Relaxed surfaces of Ir3Te8 (R-3)

Miller indices refer to the conventional cell with roughly a = 9.1 Å, c = 11.2 Å. A slab's termination, or an adsorbate's site, needn't be the most stable one. Unless it was free, the lattice is the bulk crystal's, which may come from another functional.

A (10-11) slab with C added as an adsorbate (1 C, 6 Ir and 16 Te atoms), relaxed in RPBE with the first 15 atoms held:
23
Lattice="6.5826 0 0 -0.1012 6.5818 0 0 0 25.921" pbc="T T F"
Te 4.084 2.023 5.792
Te 5.381 5.437 5.947
Te 2.016 4.089 6.204
Ir 6.257 3.086 6.853
Ir 3.069 6.367 6.899
Te 0.668 0.648 7.554
Te 4.002 0.675 9.246
Te 5.564 3.972 9.205
Ir 6.33 6.428 10.068
Te 0.614 2.302 10.93
Te 2.176 5.598 10.889
Te 3.886 2.236 12.541
Te 5.439 5.523 12.491
Ir 6.33 3.085 13.358
Ir 2.988 6.376 13.358
Te 0.64 0.664 14.165
Te 2.188 3.94 14.194
Te 3.781 0.467 15.912
Te 5.46 3.633 15.878
Ir 6.086 6.111 16.941
Te 0.6 2.019 17.453
Te 2.078 5.411 17.59
C 5.366 5.737 18.453

A (10-11) slab with C added as an adsorbate (1 C, 6 Ir and 16 Te atoms), relaxed in RPBE with the first 15 atoms held:
23
Lattice="6.5826 0 0 -0.1012 6.5818 0 0 0 25.921" pbc="T T F"
Te 4.084 2.023 5.792
Te 5.381 5.437 5.947
Te 2.016 4.089 6.204
Ir 6.257 3.086 6.853
Ir 3.069 6.367 6.899
Te 0.668 0.648 7.554
Te 4.002 0.675 9.246
Te 5.564 3.972 9.205
Ir 6.33 6.428 10.068
Te 0.614 2.302 10.93
Te 2.176 5.598 10.889
Te 3.886 2.236 12.541
Te 5.439 5.523 12.491
Ir 6.33 3.085 13.358
Ir 2.988 6.376 13.358
Te 0.625 0.647 14.22
Te 2.19 3.935 14.16
Te 5.45 3.802 15.832
Te 3.83 0.446 15.91
Ir 6.173 6.315 16.446
C 0.326 3.273 17.29
Te 1.527 4.95 17.622
Te 0.425 1.484 18.247

A (10-11) slab (6 Ir and 16 Te atoms), relaxed in RPBE with the first 15 atoms held:
22
Lattice="6.5826 0 0 -0.1012 6.5818 0 0 0 25.921" pbc="T T F"
Te 4.084 2.023 5.792
Te 5.381 5.437 5.947
Te 2.016 4.089 6.204
Ir 6.257 3.086 6.853
Ir 3.069 6.367 6.899
Te 0.668 0.648 7.554
Te 4.002 0.675 9.246
Te 5.564 3.972 9.205
Ir 6.33 6.428 10.068
Te 0.614 2.302 10.93
Te 2.176 5.598 10.889
Te 3.886 2.236 12.541
Te 5.439 5.523 12.491
Ir 6.33 3.085 13.358
Ir 2.988 6.376 13.358
Te 0.636 0.643 14.161
Te 2.199 3.929 14.209
Te 3.897 0.458 15.896
Te 5.489 3.792 15.889
Ir 6.317 6.279 16.416
Te 2.012 5.347 17.384
Te 0.375 2.007 17.586
